Relaxed structures: I41md TaP(001) on R-3m LaCuO2(11-20)

7 cells of TaP(001) on 2 of LaCuO2(11-20), with [2-10] along [2-201]; the film is strained by +1.3% and −4.2% in the plane and +1.7% along its normal. The learned potential PET-MAD placed the film on the substrate, for up to three pairs of terminations. DFT then relaxed up to 6 Å on each side of the interface, with the rest of the substrate held and the rest of the film rigid, and the same atoms of each slab alone.

The interface (20 Cu, 20 La, 40 O, 35 P and 35 Ta atoms), relaxed in r2SCAN+rVV10:
150
Lattice="3.6285 6.178 0 -8.4794 6.178 0 0 0 44.8" pbc="T T F"
La -1.208 3.089 6.561
O -7.028 5.321 6.647
O -0.974 5.321 6.647
La -3.633 9.267 6.561
Cu -5.458 6.177 6.712
Cu 0.596 6.177 6.712
O -3.888 7.029 6.653
O 2.166 7.029 6.653
La -2.433 6.175 8.306
La 3.621 6.175 8.306
O 0.126 2.484 8.357
O -2.551 3.688 8.353
O -2.299 8.662 8.357
Cu -6.664 9.262 8.385
Cu -0.61 9.262 8.385
O -4.976 9.866 8.353
La -1.21 3.09 10.315
O -7.137 5.516 10.284
O -1.083 5.516 10.284
Cu -5.454 6.178 10.281
Cu 0.6 6.178 10.281
O -3.772 6.841 10.29
O 2.282 6.841 10.29
La -3.635 9.268 10.315
La 0 0 12.194
O 0.139 2.431 12.194
Cu -4.24 3.089 12.194
Cu 1.814 3.089 12.194
O -2.565 3.747 12.194
La -2.425 6.178 12.194
O -2.286 8.609 12.194
O -4.99 9.925 12.194
La -1.213 3.089 14.11
O -7.127 5.52 14.11
O -1.073 5.52 14.11
Cu -5.452 6.178 14.11
Cu 0.601 6.178 14.11
O -3.777 6.835 14.11
O 2.276 6.835 14.11
La -3.638 9.267 14.11
La 0 0 16.026
O 0.139 2.432 16.026
Cu -4.24 3.089 16.026
Cu 1.814 3.089 16.026
O -2.565 3.747 16.026
La -2.425 6.178 16.026
O -2.286 8.609 16.026
O -4.99 9.925 16.026
La -1.213 3.089 17.942
O -7.127 5.52 17.942
O -1.073 5.52 17.942
Cu -5.452 6.178 17.942
Cu 0.601 6.178 17.942
O -3.777 6.835 17.942
O 2.276 6.835 17.942
La -3.638 9.267 17.942
La 3.439 6.072 19.823
La -2.223 6.311 19.822
O 0.09 2.394 19.923
Cu -4.182 3.225 19.907
O -2.487 3.809 19.947
O -2.221 8.753 19.906
Cu -6.695 9.152 19.897
O -5.029 9.806 19.905
Cu -5.532 6.226 21.259
O -3.899 6.927 21.362
O -7.118 5.46 21.501
O -1.171 5.527 21.84
O 2.284 6.901 21.775
La -1.171 3.127 21.853
La -3.639 9.258 21.893
Cu 0.591 6.149 22.02
La -3.161 5.779 23.302
La -8.05 6.504 23.403
O 0.642 2.83 23.828
O -3.013 3.401 23.75
O -4.702 10.349 23.805
O -2.906 8.027 23.874
Cu 1.25 4.768 24.192
Cu -0.026 7 24.25
Ta -3.492 3.318 25.626
Ta 1.125 2.444 25.741
Ta -4.618 10.435 25.725
Ta -2.54 7.72 25.757
Ta -5.469 6.002 25.932
Ta -0.743 5.209 25.968
Ta 1.967 6.789 25.999
P -1.188 2.908 26.747
P -3.114 5.526 26.731
P -4.962 8.222 26.739
P -2.247 9.943 26.739
P -7.781 6.435 26.759
P 1.59 4.581 26.855
P -0.291 7.384 26.889
Ta -0.245 1.566 28.685
Ta -2.139 4.233 28.682
Ta -6.806 5.103 28.676
Ta 0.636 5.982 28.722
Ta -4.042 6.873 28.664
Ta -1.293 8.653 28.729
Ta -5.936 9.497 28.72
P -2.568 2.031 29.69
P 0.193 3.766 29.687
P -4.476 4.678 29.676
P 2.974 5.539 29.686
P -1.717 6.429 29.686
P -6.378 7.297 29.676
P -3.612 9.077 29.683
Ta -1.187 2.897 31.579
Ta 1.58 4.663 31.579
Ta -3.091 5.545 31.579
Ta -7.762 6.428 31.579
Ta -0.325 7.31 31.579
Ta -4.995 8.193 31.579
Ta -2.229 9.958 31.579
P 1.15 2.456 32.56
P -3.521 3.339 32.56
P -0.755 5.104 32.56
P -5.426 5.987 32.56
P 2.012 6.869 32.56
P -2.659 7.752 32.56
P -4.563 10.399 32.56
Ta -2.566 2.014 34.445
Ta 0.2 3.779 34.445
Ta -4.471 4.662 34.445
Ta 2.966 5.545 34.445
Ta -1.704 6.427 34.445
Ta -6.375 7.31 34.445
Ta -3.609 9.075 34.445
P -0.23 1.574 35.439
P -2.134 4.221 35.439
P -6.805 5.104 35.439
P 0.632 5.987 35.439
P -4.038 6.869 35.439
P -1.272 8.634 35.439
P -5.943 9.517 35.439
Ta 1.157 2.454 37.371
Ta -3.514 3.337 37.371
Ta -0.747 5.102 37.371
Ta -5.418 5.984 37.371
Ta 2.019 6.867 37.371
Ta -2.652 7.749 37.371
Ta -4.556 10.397 37.371
P -1.182 2.896 38.336
P 1.584 4.661 38.336
P -3.086 5.544 38.336
P -7.757 6.426 38.336
P -0.32 7.309 38.336
P -4.991 8.192 38.336
P -2.224 9.957 38.336

The strained slab of I41md TaP(001) alone (35 P and 35 Ta atoms), relaxed in r2SCAN+rVV10:
70
Lattice="3.6285 6.178 0 -8.4794 6.178 0 0 0 25.6" pbc="T T F"
Ta 1.148 2.508 6.521
Ta -3.523 3.391 6.521
Ta -0.759 5.157 6.522
Ta -5.428 6.039 6.522
Ta 2.01 6.921 6.522
Ta -2.661 7.803 6.522
Ta -4.566 10.453 6.521
P -1.188 2.95 7.405
P 1.578 4.715 7.405
P -3.093 5.597 7.406
P -7.763 6.48 7.406
P -0.325 7.363 7.405
P -4.996 8.245 7.405
P -2.23 10.01 7.405
Ta -0.236 1.626 9.314
Ta -2.14 4.273 9.314
Ta -6.811 5.156 9.314
Ta 0.626 6.038 9.314
Ta -4.045 6.921 9.314
Ta -1.278 8.686 9.314
Ta -5.949 9.569 9.314
P -2.571 2.067 10.308
P 0.195 3.832 10.308
P -4.476 4.715 10.308
P 2.962 5.597 10.308
P -1.709 6.48 10.308
P -6.38 7.362 10.308
P -3.613 9.127 10.308
Ta -1.188 2.949 12.195
Ta 1.579 4.714 12.195
Ta -3.092 5.597 12.195
Ta -7.763 6.479 12.195
Ta -0.326 7.362 12.195
Ta -4.996 8.244 12.195
Ta -2.23 10.009 12.195
P 1.149 2.508 13.175
P -3.522 3.39 13.175
P -0.756 5.155 13.175
P -5.426 6.038 13.175
P 2.011 6.921 13.175
P -2.66 7.803 13.175
P -4.564 10.451 13.175
Ta -2.567 2.066 15.061
Ta 0.199 3.831 15.061
Ta -4.471 4.713 15.061
Ta 2.966 5.596 15.061
Ta -1.705 6.479 15.061
Ta -6.376 7.361 15.061
Ta -3.609 9.126 15.061
P -0.231 1.625 16.055
P -2.135 4.273 16.055
P -6.806 5.155 16.055
P 0.632 6.038 16.055
P -4.039 6.921 16.055
P -1.273 8.686 16.055
P -5.944 9.568 16.055
Ta 1.156 2.506 17.987
Ta -3.515 3.388 17.987
Ta -0.748 5.153 17.987
Ta -5.419 6.036 17.987
Ta 2.018 6.918 17.987
Ta -2.652 7.801 17.987
Ta -4.557 10.449 17.987
P -1.183 2.948 18.952
P 1.583 4.713 18.952
P -3.087 5.595 18.952
P -7.758 6.478 18.952
P -0.321 7.361 18.952
P -4.992 8.243 18.952
P -2.225 10.008 18.952
